Relaxed structures: Fm-3m Pd(111) on Cmc21 MoP2(010)

15 cells of Pd(111) on 6 of MoP2(010), with [10-1] along [20-1]; the film is strained by −1.4% and −2.8% in the plane and +2.3% along its normal. The learned potential PET-MAD placed the film on the substrate, for up to three pairs of terminations. DFT then relaxed up to 6 Å on each side of the interface, with the rest of the substrate held and the rest of the film rigid, and the same atoms of each slab alone.

The interface (Mo36P72Pd90), relaxed in r2SCAN+rVV10:
198
Lattice="6.3114 4.9901 0 -6.3114 9.9801 0 0 0 43.2" pbc="T T F"
P -1.584 3.589 7.188
P 1.571 3.589 7.188
P -4.74 8.579 7.188
P -1.584 8.579 7.188
P 1.571 8.579 7.188
P -1.584 13.569 7.188
Mo -0.003 4.972 8.54
Mo 3.153 4.972 8.54
Mo -3.158 9.962 8.54
Mo -0.003 9.962 8.54
Mo 3.153 9.962 8.54
Mo -0.003 14.952 8.54
P 1.575 1.905 8.589
P -1.581 6.895 8.589
P 1.575 6.895 8.589
P 4.731 6.895 8.589
P -1.581 11.885 8.589
P 1.575 11.885 8.589
P -1.581 4.399 10.272
P 1.574 4.399 10.272
P 4.73 4.399 10.272
P -4.737 9.389 10.272
P -1.581 9.389 10.272
P 1.574 9.389 10.272
Mo -0.005 2.489 10.504
Mo -3.161 7.479 10.504
Mo -0.005 7.479 10.504
Mo 3.151 7.479 10.504
Mo -3.161 12.469 10.504
Mo -0.005 12.469 10.504
P -1.584 5.998 11.709
P 1.571 5.998 11.709
P 4.727 5.998 11.709
P -4.74 10.988 11.709
P -1.584 10.988 11.709
P 1.571 10.988 11.709
P 0 3.476 12.801
P 3.156 3.476 12.801
P -3.156 8.466 12.801
P 0 8.466 12.801
P 3.156 8.466 12.801
P 0 13.456 12.801
Mo -1.578 4.99 13.999
Mo 1.578 4.99 13.999
Mo 4.733 4.99 13.999
Mo -4.734 9.98 13.999
Mo -1.578 9.98 13.999
Mo 1.578 9.98 13.999
P 0 1.903 14.27
P -3.156 6.893 14.27
P 0 6.893 14.27
P 3.156 6.893 14.27
P -3.156 11.883 14.27
P 0 11.883 14.27
P 0 4.398 15.818
P 3.156 4.398 15.818
P -3.156 9.388 15.818
P 0 9.388 15.818
P 3.156 9.388 15.818
P 0 14.378 15.818
Mo -1.578 2.495 16.089
Mo 1.578 2.495 16.089
Mo -4.734 7.485 16.089
Mo -1.578 7.485 16.089
Mo 1.578 7.485 16.089
Mo -1.578 12.475 16.089
P 0 0.981 17.287
P -3.156 5.971 17.287
P 0 5.971 17.287
P 3.156 5.971 17.287
P -3.156 10.961 17.287
P 0 10.961 17.287
P -1.575 3.511 18.376
P 1.573 3.515 18.369
P -4.728 8.482 18.382
P -1.576 8.486 18.387
P 1.576 8.492 18.379
P -1.579 13.492 18.367
Mo 0.003 0.005 19.594
Mo -3.153 4.99 19.607
Mo -0.003 5.008 19.616
Mo 3.154 5.008 19.6
Mo -3.154 9.975 19.611
Mo -0.004 9.979 19.608
P 1.571 1.898 19.78
P 1.573 6.917 19.844
P 4.729 6.909 19.818
P -1.572 11.886 19.796
P 1.594 11.883 19.831
P -1.581 6.913 19.858
P -1.591 4.387 21.449
P 1.563 4.381 21.429
P 4.735 4.394 21.396
P -4.717 9.314 21.449
P 1.593 9.327 21.421
Mo 3.155 2.518 21.527
P -1.579 9.371 21.467
Mo 0.016 2.498 21.558
Mo -3.175 7.46 21.638
Mo -0.007 7.483 21.634
Mo 3.181 7.474 21.613
Mo -0.013 12.473 21.567
P -4.709 11.041 22.689
P 4.909 5.994 22.842
P 1.646 6.058 22.827
P 1.421 10.951 22.804
P -1.637 11.133 22.788
P -1.571 6.045 22.872
Pd 1.388 3.916 23.839
Pd -4.042 8.718 24.212
Pd 3.122 8.322 24.364
Pd 0.632 9.35 24.382
Pd -2.4 12.955 24.363
Pd 3.422 5.652 24.515
Pd -3.496 6.039 24.541
Pd -1.473 7.734 24.48
Pd 0.163 12.027 24.462
Pd -0.299 14.657 24.453
Pd -0.684 2.354 24.594
Pd -1.018 4.948 24.733
Pd 0.971 6.715 24.811
Pd -1.965 10.297 24.787
Pd -4.486 11.37 24.822
Pd 2.905 4.167 26.762
Pd 2.112 9.509 26.796
Pd 1.671 12.175 26.811
Pd -0.877 13.153 26.788
Pd -1.703 3.51 26.915
Pd 5.03 5.825 26.866
Pd -2.111 6.202 26.925
Pd -0.026 7.894 26.93
Pd -2.563 8.833 26.89
Pd -5.076 9.799 26.878
Pd -0.394 10.519 26.92
Pd 0.803 2.553 26.959
Pd 0.432 5.177 26.982
Pd 2.542 6.848 26.954
Pd -2.962 11.526 27.011
Pd 4.471 4.382 29.147
Pd 0.268 1.056 29.194
Pd 2.365 2.749 29.216
Pd -0.162 3.736 29.236
Pd -2.681 4.727 29.188
Pd 1.967 5.391 29.212
Pd -0.574 6.407 29.222
Pd 4.07 7.047 29.207
Pd -3.11 7.391 29.193
Pd 1.531 8.068 29.19
Pd -1.01 9.066 29.212
Pd -3.533 10.045 29.214
Pd 1.124 10.714 29.176
Pd -1.404 11.721 29.215
Pd 0.679 13.364 29.16
Pd -0.7 2.252 31.492
Pd 1.404 3.915 31.492
Pd -1.121 4.913 31.492
Pd 3.508 5.578 31.492
Pd -3.645 5.911 31.492
Pd 0.983 6.576 31.492
Pd -1.542 7.574 31.492
Pd 3.087 8.24 31.492
Pd -4.066 8.572 31.492
Pd 0.562 9.238 31.492
Pd -1.962 10.236 31.492
Pd -4.487 11.234 31.492
Pd 0.141 11.899 31.492
Pd -2.383 12.897 31.492
Pd -0.279 14.56 31.492
Pd 0.844 2.464 33.769
Pd -1.681 3.462 33.769
Pd 2.947 4.127 33.769
Pd 0.423 5.125 33.769
Pd 5.051 5.791 33.769
Pd -2.102 6.123 33.769
Pd 2.527 6.789 33.769
Pd 0.002 7.787 33.769
Pd -2.522 8.785 33.769
Pd 2.106 9.45 33.769
Pd -5.047 9.783 33.769
Pd -0.419 10.448 33.769
Pd -2.943 11.446 33.769
Pd 1.685 12.111 33.769
Pd -0.839 13.109 33.769
Pd 0.283 1.02 36.075
Pd 2.387 2.683 36.075
Pd -0.138 3.681 36.075
Pd 4.491 4.346 36.075
Pd -2.662 4.679 36.075
Pd 1.966 5.344 36.075
Pd -0.558 6.342 36.075
Pd 4.07 7.008 36.075
Pd -3.083 7.34 36.075
Pd 1.545 8.006 36.075
Pd -0.979 9.004 36.075
Pd -3.504 10.002 36.075
Pd 1.125 10.667 36.075
Pd -1.4 11.665 36.075
Pd 0.704 13.328 36.075

The strained slab of Fm-3m Pd(111) alone (Pd90), relaxed in r2SCAN+rVV10:
90
Lattice="6.3114 4.9901 0 -6.3114 9.9801 0 0 0 25.6" pbc="T T F"
Pd -0.697 2.35 7.082
Pd 1.406 4.013 7.084
Pd -1.119 5.011 7.081
Pd 3.51 5.676 7.082
Pd -3.643 6.008 7.082
Pd 0.986 6.674 7.081
Pd -1.54 7.672 7.083
Pd 3.089 8.337 7.083
Pd -4.064 8.67 7.083
Pd 0.564 9.335 7.083
Pd -1.96 10.334 7.085
Pd -4.484 11.332 7.085
Pd 0.144 11.997 7.082
Pd -2.381 12.996 7.084
Pd -0.277 14.659 7.083
Pd 0.838 2.545 9.389
Pd -1.686 3.542 9.388
Pd 2.942 4.208 9.389
Pd 0.416 5.206 9.388
Pd 5.046 5.871 9.388
Pd -2.108 6.203 9.388
Pd 2.521 6.868 9.387
Pd -0.004 7.866 9.388
Pd -2.529 8.865 9.389
Pd 2.1 9.53 9.388
Pd -5.053 9.863 9.389
Pd -0.424 10.528 9.389
Pd -2.949 11.527 9.39
Pd 1.679 12.191 9.388
Pd -0.845 13.189 9.388
Pd 0.273 1.074 11.663
Pd 2.377 2.737 11.663
Pd -0.148 3.735 11.662
Pd 4.481 4.401 11.663
Pd -2.672 4.733 11.663
Pd 1.956 5.399 11.662
Pd -0.568 6.396 11.663
Pd 4.06 7.062 11.663
Pd -3.093 7.395 11.663
Pd 1.535 8.06 11.663
Pd -0.989 9.058 11.663
Pd -3.514 10.056 11.664
Pd 1.115 10.721 11.663
Pd -1.409 11.719 11.663
Pd 0.694 13.383 11.663
Pd -0.707 2.271 13.936
Pd 1.396 3.934 13.936
Pd -1.128 4.932 13.936
Pd 3.5 5.597 13.936
Pd -3.653 5.93 13.936
Pd 0.976 6.595 13.936
Pd -1.549 7.593 13.936
Pd 3.079 8.259 13.936
Pd -4.073 8.592 13.936
Pd 0.555 9.257 13.936
Pd -1.97 10.255 13.936
Pd -4.494 11.253 13.936
Pd 0.134 11.918 13.936
Pd -2.39 12.916 13.936
Pd -0.287 14.58 13.936
Pd 0.836 2.483 16.214
Pd -1.688 3.481 16.214
Pd 2.94 4.147 16.214
Pd 0.415 5.145 16.214
Pd 5.044 5.81 16.214
Pd -2.109 6.143 16.214
Pd 2.519 6.808 16.214
Pd -0.005 7.806 16.214
Pd -2.53 8.804 16.214
Pd 2.099 9.469 16.214
Pd -5.054 9.802 16.214
Pd -0.426 10.467 16.214
Pd -2.951 11.465 16.214
Pd 1.678 12.131 16.214
Pd -0.847 13.129 16.214
Pd 0.276 1.039 18.519
Pd 2.38 2.702 18.519
Pd -0.145 3.7 18.519
Pd 4.483 4.365 18.519
Pd -2.67 4.698 18.519
Pd 1.959 5.363 18.519
Pd -0.566 6.361 18.519
Pd 4.063 7.027 18.519
Pd -3.09 7.359 18.519
Pd 1.538 8.025 18.519
Pd -0.986 9.023 18.519
Pd -3.511 10.021 18.519
Pd 1.117 10.686 18.519
Pd -1.407 11.684 18.519
Pd 0.697 13.347 18.519
